Relaxed structures: amorphous SiO2/HfO2 with an oxide layer of 75% Ti and 25% B

Each slab has the added oxide between SiO2 below and HfO2 above. Learned potentials melted, quenched and relaxed it. DFT then relaxed only its middle, for up to 12 steps.

A slab (B2Hf24O111Si24Ti6), relaxed in r2SCAN:
167
Lattice="10.5 0 0 0 10.5 0 0 0 29" pbc="T T F"
O 3.533 9.895 5.306
O 1.272 0.677 5.395
O 3.287 2.171 5.362
O 9.991 2.781 5.749
O 3.229 7.18 5.655
Si 2.821 0.724 5.909
O 2.45 4.68 5.873
O 5.011 3.895 6.05
O 9.232 0.253 6.098
Si 0.002 1.269 6.156
O 7.404 2.807 6.205
Si 3.462 3.5 6.269
Si 3.416 8.642 6.337
Si 2.376 6.126 6.567
Si 8.826 3.444 6.677
O 0.836 6.633 6.729
O 8.62 5.064 6.776
Si 6.089 3.212 7.053
O 1.993 8.897 7.133
O 7.237 9.408 7.224
O 4.726 8.61 7.27
Si 8.752 9.887 7.398
O 3.221 0.674 7.515
O 6.768 6.92 7.469
O 9.786 8.64 7.57
O 0.48 1.343 7.716
Si 0.744 7.982 7.659
O 5.498 1.942 7.875
O 3.233 3.182 7.868
Si 7.53 5.58 7.891
Si 6.188 8.374 7.888
O 6.457 4.384 8.104
O 3.021 6.167 8.082
O 9.069 2.975 8.219
Si 3.953 1.817 8.417
O 8.807 0.345 8.717
Si 9.789 1.639 8.776
O 8.52 6.019 9.145
O 0.496 7.39 9.188
O 6.343 8.824 9.449
Si 3.483 5.886 9.623
O 4.83 6.761 9.837
O 3.871 1.435 9.934
Si 9.607 6.938 9.968
O 10.308 1.803 10.242
O 3.978 4.418 10.222
O 8.777 8.269 10.492
O 2.447 6.415 10.794
Si 7.203 8.504 10.789
B 5.252 7.009 11.132
O 1.238 3.738 11.269
O 10.117 6.108 11.277
O 6.582 7.129 11.376
Si 3.487 1.271 11.48
Si 0.708 2.236 11.473
O 1.896 1.139 11.644
Si 4.202 4.141 11.825
O 6.835 9.611 11.93
O 4.305 0.012 12.043
Ti 1.006 5.339 12.149
O 4.365 7.175 12.148
O 3.94 2.62 12.234
B 3.103 6.564 12.152
O 5.699 4.534 12.355
O 3.16 5.111 12.627
O 10.221 2.167 12.729
Si 5.725 10.388 12.818
O 6.358 1.369 13.048
O 2.066 7.065 13.03
O 0.519 4.801 13.78
Si 6.272 4.55 13.875
O 7.477 3.466 14.083
Si 10.136 1.489 14.163
O 0.512 0.151 14.279
Si 7.229 1.875 14.298
O 5.374 9.857 14.319
O 8.598 1.047 14.425
O 6.746 5.986 14.445
O 5.069 4.013 14.877
Ti 2.262 6.881 14.891
O 4.099 6.889 15.096
O 0.297 7.307 15.079
O 0.036 2.539 15.309
Ti 0.359 4.291 15.592
O 6.472 1.594 15.731
Ti 5.758 6.929 15.681
Hf 0.455 9.326 15.677
O 4.047 1.338 15.944
O 2.024 5.302 15.886
O 2.289 8.527 15.867
O 9.397 5.367 16.044
Ti 5.213 10.395 16.085
Ti 4.856 2.904 16.269
O 9.151 8.463 16.299
O 6.343 8.561 16.266
Si 9.813 6.912 16.426
O 5.96 6.136 17.345
O 0.781 3.815 17.467
O 0.898 10.009 17.484
O 3.704 3.607 17.604
O 0.603 6.964 17.553
O 3.97 9.848 17.554
O 6.313 0.065 17.726
O 6.182 3.248 17.672
O 8.819 0.046 17.873
O 8.709 3.339 17.933
O 8.605 6.8 17.862
Hf 7.696 8.836 17.873
Hf 2.275 5.064 18.02
O 3.35 6.845 17.957
Hf 2.384 8.641 18.062
Hf 7.549 5.003 18.193
Hf 7.594 1.659 18.254
O 6.141 8.397 19.167
Hf 10.315 3.339 19.284
Hf 4.933 6.768 19.287
Hf 4.917 10.382 19.336
Hf 10.35 10.446 19.309
O 0.827 1.652 19.356
Hf 4.841 3.266 19.375
Hf 10.161 6.914 19.421
O 6.148 5.06 19.609
O 0.909 5.195 19.556
O 0.947 8.594 19.579
O 3.718 1.544 19.735
O 6.196 1.631 19.667
O 8.861 8.627 19.702
O 8.866 1.622 19.843
O 3.595 5.005 19.759
O 8.848 5.154 19.791
O 3.646 8.671 19.791
O 4.77 3.352 21.445
O 4.771 6.853 21.441
O 4.769 10.354 21.444
O 10.022 3.346 21.461
O 10.022 6.848 21.462
O 10.02 10.345 21.459
O 2.244 3.352 21.643
O 7.496 3.354 21.65
O 2.241 6.851 21.638
O 2.242 10.349 21.64
O 7.498 6.856 21.65
O 7.494 10.358 21.651
Hf 3.361 1.601 21.926
Hf 8.612 1.604 21.945
Hf 3.36 5.104 21.925
Hf 8.613 5.104 21.946
Hf 3.36 8.601 21.923
Hf 8.612 8.607 21.944
Hf 0.781 3.348 23.04
Hf 6.022 3.355 23.033
Hf 0.78 6.849 23.04
Hf 6.022 6.856 23.03
Hf 0.78 10.347 23.038
Hf 6.021 10.357 23.033
O 4.731 1.608 23.401
O 9.989 1.598 23.414
O 4.729 5.109 23.4
O 9.985 5.097 23.419
O 4.729 8.606 23.397
O 9.985 8.605 23.417
O 1.931 1.598 23.458
O 7.172 1.608 23.468
O 1.928 5.103 23.458
O 7.169 5.106 23.463
O 1.929 8.596 23.458
O 7.169 8.607 23.464

A slab (B2Hf24O111Si24Ti6), relaxed in r2SCAN:
167
Lattice="10.5 0 0 0 10.5 0 0 0 29" pbc="T T F"
O 6.418 1.572 5.42
O 6.151 4.342 5.446
O 4.098 6.416 5.421
O 1.29 6.825 5.465
O 8.534 3.008 5.593
O 9.166 7.465 5.565
O 7.341 9.453 5.726
O 0.769 2.7 5.992
Si 6.956 3.012 5.989
O 6.619 6.899 5.997
O 4.811 10.078 5.985
O 10.021 4.987 6.054
Si 5.498 5.743 6.053
Si 6.309 0.128 6.179
Si 10.364 6.546 6.195
Si 2.75 7.057 6.16
Si 7.791 7.989 6.279
O 2.642 0.963 6.45
Si 9.867 3.431 6.4
O 2.774 8.665 6.391
Si 3.431 10.082 6.813
Si 2.055 2.389 6.948
O 3.116 3.634 6.968
O 6.863 2.955 7.622
O 5.06 5.32 7.559
O 2.64 6.227 7.553
O 6.517 0.387 7.764
O 10.346 6.828 7.806
Si 3.524 4.917 7.912
O 8.091 8.083 7.887
O 9.66 3.035 7.975
O 3.594 10.123 8.42
O 1.585 2.335 8.506
Si 6.589 1.735 8.649
Si 9.029 7.041 8.726
O 8.13 5.674 8.9
O 5.102 2.154 9.234
Si 0.222 2.881 9.193
O 3.556 4.41 9.434
O 1.184 10.212 9.833
Si 2.825 10.051 9.854
O 7.446 1.258 9.95
Si 4.778 3.518 10.043
O 6.147 4.345 10.014
O 9.604 7.518 10.145
O 10.173 1.79 10.208
O 0.386 4.17 10.168
Si 7.431 5.219 10.288
O 3.099 8.589 10.508
Si 0.166 0.432 10.889
O 3.294 0.635 10.994
O 6.978 9.211 10.998
O 6.959 6.553 11.06
Si 7.685 0.175 11.155
O 8.468 4.355 11.167
O 9.258 10.237 11.206
O 4.399 3.268 11.556
Si 10.034 4.364 11.568
Si 10.074 7.372 11.694
Si 7.244 7.897 11.927
O 0.926 8.195 11.982
Si 2.56 8.219 11.996
O 10.433 5.843 12.101
O 0.913 0.715 12.32
O 3.276 6.896 12.51
O 8.77 7.853 12.532
O 7.15 0.776 12.563
Ti 2.739 0.723 12.742
O 10.254 3.302 12.773
O 2.257 2.798 12.963
Si 3.8 3.258 13.031
O 6.192 7.789 13.118
O 2.951 9.424 13.062
O 6.78 3.425 13.527
O 4.423 1.797 13.631
Hf 4.839 6.471 13.66
O 4.189 4.553 13.836
Ti 0.559 2.224 14.033
Hf 6.398 1.591 14.164
O 8.715 5.148 14.469
O 9.607 1.111 14.586
O 2.048 1.043 14.692
O 1.583 6.193 14.752
Ti 7.13 4.435 14.953
O 4.213 7.579 15.132
O 1.087 8.913 15.234
O 6.007 5.818 15.323
O 7.606 0.143 15.43
B 9.014 0.239 15.411
Hf 10.38 5.407 15.404
Ti 2.371 7.65 15.385
O 0.419 3.401 15.493
O 5.236 0.277 15.559
Ti 3.39 0.756 15.956
O 6.525 2.981 16.015
O 9.98 7.366 16.157
B 0.075 8.708 16.163
O 9.646 9.85 16.28
Si 6.393 10.123 16.561
O 6.123 8.583 16.893
O 3.903 2.079 17.148
Hf 5.006 6.873 17.082
O 2.841 7.424 17.15
O 3.048 9.988 17.061
O 9.2 4.947 17.23
O 3.939 5.028 17.241
O 1.286 1.528 17.44
O 9.322 1.683 17.432
O 1.094 5.243 17.409
Hf 5.278 3.577 17.645
Hf 0.184 3.278 17.7
O 0.605 8.784 17.656
O 6.674 0.5 17.876
O 6.349 5.54 17.93
Ti 0.079 0.138 18.023
Hf 0.023 6.85 18.115
Hf 2.81 1.551 18.925
Hf 7.989 1.555 18.913
O 6.836 3.229 18.89
Hf 7.99 4.986 18.915
Hf 2.698 5.247 18.865
Hf 2.717 8.766 18.877
O 1.658 3.421 19.054
O 4.179 7.01 19.166
O 9.326 0.017 19.343
O 4.141 3.399 19.35
O 9.357 3.387 19.346
O 1.458 10.429 19.29
O 9.064 6.698 19.351
O 1.543 6.938 19.371
O 3.992 10.383 19.399
O 2.884 1.638 21.018
O 8.134 1.638 21.021
O 2.884 5.14 21.019
O 8.134 5.139 21.021
O 2.885 8.638 21.018
O 8.135 8.636 21.02
O 0.162 1.635 21.221
O 5.413 1.637 21.216
O 0.162 5.135 21.219
O 5.413 5.136 21.215
O 0.163 8.636 21.218
O 5.413 8.638 21.215
Hf 4.301 3.388 21.502
Hf 9.55 3.385 21.507
Hf 4.301 6.887 21.501
Hf 9.55 6.885 21.506
Hf 4.302 10.389 21.503
Hf 9.552 10.383 21.506
Hf 1.638 1.635 22.606
Hf 6.887 1.636 22.606
Hf 1.638 5.134 22.606
Hf 6.887 5.136 22.606
Hf 1.639 8.634 22.605
Hf 6.886 8.636 22.605
O 0.492 3.385 23.034
O 2.933 3.387 22.974
O 5.742 3.388 23.029
O 8.183 3.388 22.98
O 0.494 6.885 23.031
O 2.934 6.888 22.977
O 5.742 6.888 23.027
O 8.184 6.887 22.98
O 0.493 10.384 23.031
O 2.935 10.387 22.975
O 5.742 10.388 23.028
O 8.184 10.386 22.978

A slab (B2Hf24O111Si24Ti6), relaxed in r2SCAN:
167
Lattice="10.5 0 0 0 10.5 0 0 0 29" pbc="T T F"
O 2.559 4.74 5.292
O 4.433 6.752 5.306
O 5.259 4.156 5.362
O 10.474 4.151 5.629
Si 4.066 5.213 5.74
O 2.59 8.597 5.739
O 5.955 1.586 5.847
O 5.133 9.379 5.802
O 7.864 3.404 6.04
O 10.284 9.016 6.017
Si 4.122 8.143 6.145
Si 6.244 3.152 6.226
Si 1.242 4.993 6.244
O 0.971 6.608 6.275
O 7.634 10.082 6.303
Si 1.165 8.214 6.446
Si 6.064 0.06 6.46
Si 9.262 3.897 6.704
Si 8.955 9.348 6.942
O 3.843 5.244 7.339
O 9.126 5.378 7.346
O 8.441 7.936 7.516
O 4.256 7.725 7.743
O 5.896 3.523 7.772
O 1.379 4.453 7.795
O 9.848 2.943 7.919
O 5.434 0.229 7.96
O 1.408 8.662 7.979
O 6.817 6.023 8.12
Si 8.358 6.497 8.196
O 9.446 10.3 8.156
Si 3.867 6.323 8.533
Si 6.134 4.733 8.833
Si 0.545 3.571 8.893
O 2.446 6.537 9.187
Si 10.071 0.736 9.413
O 0.767 1.97 9.428
Si 5.516 0.446 9.536
O 4.846 5.485 9.536
Si 1.677 7.926 9.491
O 8.894 6.627 9.66
O 6.289 1.8 9.998
O 7.198 4.398 10.014
O 0.251 4.619 10.059
O 4.016 0.512 10.164
O 8.805 1.343 10.211
O 6.329 9.676 10.226
O 2.712 8.79 10.37
O 0.181 10.102 10.445
Si 10.048 5.997 10.576
O 0.57 7.28 10.563
Si 7.518 1.741 11.085
Si 3.424 9.949 11.243
Si 7.705 4.599 11.561
O 9.12 5.408 11.776
Si 6.283 9.737 11.868
O 7.867 3.04 11.975
O 6.997 0.667 12.199
O 4.692 9.515 12.168
Ti 0.535 10.117 12.239
O 2.301 10.473 12.284
O 6.609 5.337 12.459
O 7.082 8.728 12.829
O 10.392 1.168 12.913
O 0.03 8.755 13.38
O 3.987 6.071 13.581
Ti 5.718 5.829 13.962
O 10.097 6.179 14.272
Si 10.393 1.73 14.422
O 1.939 7.356 14.391
Si 0.356 7.604 14.508
Si 6.882 8.767 14.461
O 0.164 3.26 14.656
O 6.356 7.302 14.818
O 8.131 3.507 14.916
Si 3.042 6.289 14.889
O 5.765 9.89 14.909
O 8.923 1.27 15.096
O 5.604 4.537 15.204
O 2.402 4.866 15.345
O 8.191 9.18 15.279
O 0.745 0.643 15.361
B 7.969 2.23 15.374
Ti 9.684 4.805 15.371
O 8.082 5.628 16.019
O 0.025 8.124 16.015
O 3.872 6.849 16.132
O 3.813 1.308 16.233
O 6.952 2.052 16.236
Ti 6.96 4.271 16.357
Hf 9.568 9.998 16.397
B 1.797 4.585 16.537
Ti 5.018 10.355 16.474
Ti 2.211 0.308 16.565
O 3.435 9.405 16.646
O 0.466 4.961 16.706
O 2.492 4.012 17.586
O 1.01 9.723 17.625
O 8.463 3.731 17.72
O 5.709 8.891 17.75
O 8.839 0.803 17.882
O 5.668 3.551 17.927
O 5.754 6.254 18.011
Hf 3.994 7.456 18.01
O 8.962 8.832 17.976
O 5.507 0.935 18.109
O 2.16 1.295 18.112
O 2.057 6.731 18.172
Hf 3.868 2.423 18.311
O 9.062 6.39 18.292
Hf 0.229 7.573 18.308
Hf 7.332 2.203 18.41
Hf 7.343 7.502 18.454
O 3.63 9.079 19.364
O 0.377 3.84 19.531
Hf 9.139 4.75 19.531
Hf 1.985 5.008 19.521
Hf 5.593 4.907 19.609
Hf 5.434 10.057 19.634
Hf 9.06 10.184 19.635
Hf 1.835 10.338 19.593
O 3.778 3.781 19.757
O 0.288 8.909 19.837
O 7.218 8.95 19.846
O 7.315 3.664 19.916
O 3.939 6.316 19.897
O 7.313 0.963 20.045
O 3.818 1.073 20.017
O 0.339 6.292 20.027
O 0.2 0.937 20.076
O 7.228 6.266 20.062
O 2.034 5.124 21.693
O 5.536 5.125 21.693
O 9.037 5.124 21.692
O 2.036 10.373 21.694
O 5.534 10.374 21.694
O 9.038 10.373 21.695
O 2.036 2.399 21.887
O 5.536 2.399 21.889
O 9.033 2.4 21.886
O 9.035 7.65 21.886
O 2.035 7.651 21.885
O 5.536 7.651 21.888
Hf 0.284 1.284 22.176
Hf 3.785 1.284 22.177
Hf 7.284 1.285 22.178
Hf 0.284 6.535 22.175
Hf 3.785 6.535 22.175
Hf 7.285 6.535 22.176
Hf 2.036 3.87 23.276
Hf 5.536 3.871 23.276
Hf 9.035 3.871 23.276
Hf 2.036 9.12 23.277
Hf 5.536 9.121 23.278
Hf 9.037 9.12 23.278
O 0.284 5.165 23.649
O 3.784 5.165 23.649
O 7.287 5.164 23.649
O 0.285 2.723 23.699
O 3.785 2.724 23.702
O 7.285 2.723 23.704
O 0.286 7.972 23.701
O 3.784 7.973 23.701
O 7.286 7.972 23.703
O 0.286 10.415 23.652
O 3.785 10.414 23.652
O 7.285 10.413 23.651

A slab (B2Hf24O111Si24Ti6), relaxed in r2SCAN:
167
Lattice="10.5 0 0 0 10.5 0 0 0 29" pbc="T T F"
O 8.712 0.802 5.331
O 0.924 1.578 5.446
O 3.571 0.845 5.498
O 3.072 6.178 5.487
O 9.361 3.34 5.573
O 2.744 3.464 5.587
O 6.132 10.405 5.729
O 8.337 8.736 5.772
Si 9.87 1.815 5.911
O 0.664 5.128 5.894
Si 2.43 1.911 6.015
O 8.807 6.131 5.982
O 4.128 8.732 5.957
Si 2.249 4.91 6.135
Si 7.721 10.218 6.074
Si 9.651 4.77 6.317
Si 4.583 10.281 6.256
Si 3.612 7.319 6.543
Si 8.448 7.494 6.813
O 4.711 6.505 7.421
O 9.931 1.533 7.514
O 7.008 7.413 7.507
O 2.51 1.845 7.642
O 2.352 7.602 7.553
O 7.852 10.403 7.687
O 2.392 4.998 7.76
O 4.439 0.126 7.859
O 9.295 4.494 7.889
O 9.434 7.773 8.091
O 7.606 2.42 8.183
O 6.715 4.896 8.271
Si 6.062 6.389 8.282
Si 8.604 1.15 8.368
Si 7.96 3.932 8.642
Si 2.115 6.365 8.592
Si 3.667 1.329 8.661
O 4.771 2.489 9.037
O 0.653 6.25 9.168
Si 10.1 7.4 9.541
O 5.656 7.158 9.663
O 8.692 0.909 9.949
O 3.104 6.169 9.852
O 3.069 1.334 10.179
O 8.288 4.096 10.223
O 0.491 8.598 10.248
O 3.228 8.588 10.545
Si 4.258 2.434 10.609
O 9.119 6.609 10.576
Si 4.705 7.877 10.785
O 4.13 3.994 10.91
Si 3.543 5.426 11.199
Si 9.002 5.118 11.277
Si 1.771 8.809 11.297
O 5.52 9.113 11.405
Si 8.507 0.873 11.566
O 10.408 4.447 11.741
O 4.589 6.531 11.82
O 4.943 1.764 11.889
O 1.726 10.309 11.95
O 7.989 9.888 11.964
O 9.998 1.187 12.05
O 2.342 5.144 12.223
O 7.574 1.942 12.357
O 1.667 7.695 12.454
Si 0.968 1.053 12.637
O 1.611 2.574 12.578
O 8.123 5.247 12.616
Si 6.665 9.162 12.559
Si 1.138 4.132 12.74
O 6.937 7.62 12.894
Ti 6 2.365 13.23
O 5.768 4.093 13.188
Ti 6.566 5.872 13.292
Ti 2.003 6.591 13.908
O 6.104 9.959 13.853
O 0.734 0.737 14.222
O 1.06 4.835 14.209
O 3.701 6.585 14.373
B 10.146 1.306 14.847
O 5.246 1.818 14.942
O 9.047 0.541 15.1
O 6.554 6.035 15.053
O 10.157 2.609 15.214
O 1.384 7.708 15.177
O 3.013 10.29 15.4
Hf 5.177 10.284 15.589
O 4.104 4.617 16.047
O 4.498 8.465 16.047
B 2.213 0.706 16.06
Hf 4.872 6.409 16.051
O 8.963 8.145 16.061
O 2.467 2.007 16.157
O 9.809 5.578 16.179
Ti 10.493 3.905 16.437
Ti 8.561 9.901 16.392
Hf 4.33 2.809 16.531
Hf 2.444 8.569 16.564
O 6.871 10.08 16.713
O 1.251 0.015 16.877
Si 9.696 7.001 16.885
O 6.122 3.085 17.436
O 4.487 0.582 17.5
O 3.269 6.891 17.472
O 0.64 7.479 17.558
O 9.283 3.355 17.737
O 1.272 3.9 17.735
O 9.341 10.334 18.047
O 5.853 6.778 18.067
O 8.989 6.771 18.395
O 3.841 3.429 18.581
O 2.433 9.187 18.734
Hf 0.808 10.468 18.888
Hf 3.948 0.054 19.296
Hf 5.845 3.359 19.271
Hf 3.999 6.851 19.288
O 2.216 1.345 19.414
Hf 2.154 3.574 19.419
Hf 0.472 6.783 19.429
Hf 7.241 6.853 19.425
Ti 8.892 3.459 19.457
O 7.55 4.701 19.527
O 7.544 2.05 19.581
O 2.225 5.737 19.638
Hf 8.21 0.158 19.668
O 7.474 8.816 19.69
O 10.067 1.434 19.942
O 4.741 8.652 19.935
O 5.07 1.571 20.029
O 10.267 4.921 19.971
O 5.102 5.284 20
O 0.059 8.727 19.985
O 3.643 3.385 21.581
O 8.897 3.403 21.581
O 3.648 6.874 21.587
O 8.9 6.902 21.579
O 3.642 10.397 21.59
O 8.895 10.392 21.588
O 0.92 3.396 21.782
O 6.172 3.394 21.768
O 0.927 6.897 21.779
O 6.173 6.89 21.77
O 0.921 10.393 21.795
O 6.167 10.395 21.784
Hf 5.051 1.645 22.071
Hf 10.308 1.646 22.073
Hf 5.052 5.14 22.065
Hf 10.307 5.149 22.066
Hf 5.059 8.64 22.068
Hf 10.308 8.643 22.078
Hf 2.392 3.392 23.17
Hf 7.636 3.398 23.161
Hf 2.391 6.888 23.172
Hf 7.641 6.894 23.161
Hf 2.392 10.392 23.178
Hf 7.639 10.396 23.169
O 3.682 1.645 23.547
O 8.928 1.652 23.535
O 3.681 5.131 23.541
O 8.928 5.153 23.532
O 3.683 8.636 23.535
O 8.931 8.645 23.544
O 1.241 1.647 23.603
O 6.489 1.651 23.594
O 1.238 5.146 23.599
O 6.487 5.145 23.59
O 1.243 8.638 23.608
O 6.492 8.642 23.593

A slab (B2Hf24O111Si24Ti6), relaxed in r2SCAN:
167
Lattice="10.5 0 0 0 10.5 0 0 0 29" pbc="T T F"
O 4.519 5.859 5.254
O 6.736 7.377 5.393
O 4.384 8.617 5.355
O 4.951 3.143 5.588
O 8.844 5.83 5.731
O 5.227 0.574 5.79
Si 5.155 7.275 5.777
O 8.979 3.137 5.93
O 2.621 10.382 6.043
O 0.638 4.596 6.187
Si 4.517 4.554 6.245
Si 8.043 7.101 6.328
Si 4.161 9.939 6.262
O 8.569 0.456 6.436
Si 9.541 4.578 6.447
O 9.036 8.365 6.39
O 1.422 2.11 6.498
Si 5.426 1.963 6.605
O 3.075 4.313 6.938
Si 8.461 1.982 6.952
Si 1.598 0.597 7.078
Si 1.624 3.633 7.052
O 6.899 2.22 7.171
Si 9.264 9.726 7.226
O 0.322 10.137 7.271
O 5.689 4.797 7.352
O 5.017 7.252 7.403
O 7.51 6.721 7.825
O 4.37 9.854 7.901
O 4.508 1.939 7.959
O 9.303 4.631 8.08
Si 6.006 6.187 8.124
O 9.339 2.092 8.333
O 2.257 0.732 8.557
O 1.1 3.578 8.605
Si 3.866 0.668 8.743
O 8.564 9.489 8.694
Si 10.008 3.449 8.965
O 5.747 5.924 9.645
Si 8.256 9.516 10.24
O 4.376 0.727 10.251
O 9.846 3.632 10.554
O 8.471 0.396 10.919
O 3.739 7.048 10.911
Si 4.92 5.974 11.018
O 7.923 8.234 11.084
O 5.686 9.27 11.313
O 4.277 4.558 11.383
O 2.95 9.404 11.404
Si 4.348 10.219 11.517
O 1.695 3.732 11.746
Si 0.158 3.306 11.955
O 6.054 6.575 12.016
Si 3.046 7.919 12.096
Si 6.553 8.104 12.107
O 10.313 1.71 12.19
O 1.624 7.196 12.327
Si 8.821 1.103 12.396
Si 3.131 4.09 12.467
O 7.656 2.169 12.67
O 4.44 0.467 12.928
O 3.688 2.641 12.86
O 10.101 3.968 13.303
O 4.02 8.178 13.37
B 3.768 1.501 13.541
O 0.302 8.891 13.517
O 8.782 10.426 13.49
O 3.052 5.171 13.623
O 9.804 6.461 13.587
O 6.777 8.453 13.634
Si 0.691 7.319 13.658
Ti 7.242 2.918 14.322
Si 9.455 5.053 14.335
O 7.864 4.646 14.39
Si 9.8 9.65 14.482
O 3.206 1.382 14.793
Ti 5.288 8.581 14.799
O 1.473 7.027 15.003
O 5.684 2.492 15.126
O 8.322 1.94 15.325
O 0.079 0.208 15.423
O 5.189 10.3 15.4
Hf 3.083 5.957 15.523
O 9.182 8.568 15.524
O 4.606 7.219 15.729
O 10.03 5.025 15.838
O 3.573 4.154 16.114
Ti 1.891 0.929 16.213
Ti 4.727 1.374 16.226
O 0.375 2.572 16.288
O 6.947 8.578 16.367
B 8.256 8.316 16.474
O 2.697 9.894 16.477
Ti 9.533 1.464 16.573
O 3.115 1.846 17.282
O 2.352 5.913 17.536
Hf 10.199 4.202 17.645
O 8.698 7.976 17.798
O 8.626 0.052 17.863
O 5.128 0.158 17.879
O 0.824 0.641 17.883
O 8.847 2.631 17.929
O 5.377 2.756 17.972
Hf 3.417 4.048 18.048
O 8.223 5.096 18.045
O 5.257 5.248 18.11
O 5.041 8.159 18.264
O 1.514 8.389 18.268
Hf 3.366 9.312 18.322
Hf 6.719 9.339 18.349
O 1.461 3.494 18.444
Ti 6.704 4.226 18.645
Hf 10.289 9.386 18.558
O 10.415 5.641 19.134
Hf 1.705 6.636 19.394
Hf 5.033 1.471 19.538
Hf 8.568 6.578 19.537
O 3.189 0.287 19.612
Hf 8.615 1.435 19.643
Hf 1.518 1.753 19.553
Hf 4.995 6.613 19.615
O 6.815 0.31 19.759
O 3.326 5.455 19.79
O 6.987 8.038 19.904
O 10.222 0.19 20.025
O 3.411 2.762 19.974
O 6.877 2.844 20.008
O 6.794 5.496 20.03
O 3.309 7.992 20.015
O 10.132 7.986 20.021
O 10.231 2.74 20.1
O 1.567 1.62 21.693
O 5.06 1.618 21.694
O 8.554 1.618 21.695
O 1.564 6.877 21.668
O 5.057 6.872 21.672
O 8.556 6.873 21.669
O 1.564 4.147 21.878
O 5.059 4.145 21.889
O 8.56 4.144 21.884
O 1.566 9.404 21.866
O 5.069 9.402 21.869
O 8.564 9.402 21.867
Hf 3.316 8.284 22.148
Hf 10.315 8.287 22.147
Hf 3.311 3.029 22.18
Hf 6.809 3.031 22.182
Hf 10.312 3.032 22.176
Hf 6.814 8.284 22.151
Hf 1.567 0.363 23.271
Hf 5.067 0.363 23.273
Hf 8.565 0.362 23.272
Hf 1.563 5.625 23.257
Hf 5.06 5.625 23.264
Hf 8.561 5.625 23.259
O 10.314 1.658 23.646
O 3.309 6.917 23.626
O 6.809 6.917 23.627
O 10.311 6.917 23.618
O 3.313 1.657 23.655
O 6.809 1.659 23.656
O 3.308 4.475 23.701
O 6.812 4.477 23.699
O 10.314 4.477 23.693
O 3.317 9.713 23.685
O 6.818 9.714 23.69
O 10.316 9.714 23.685
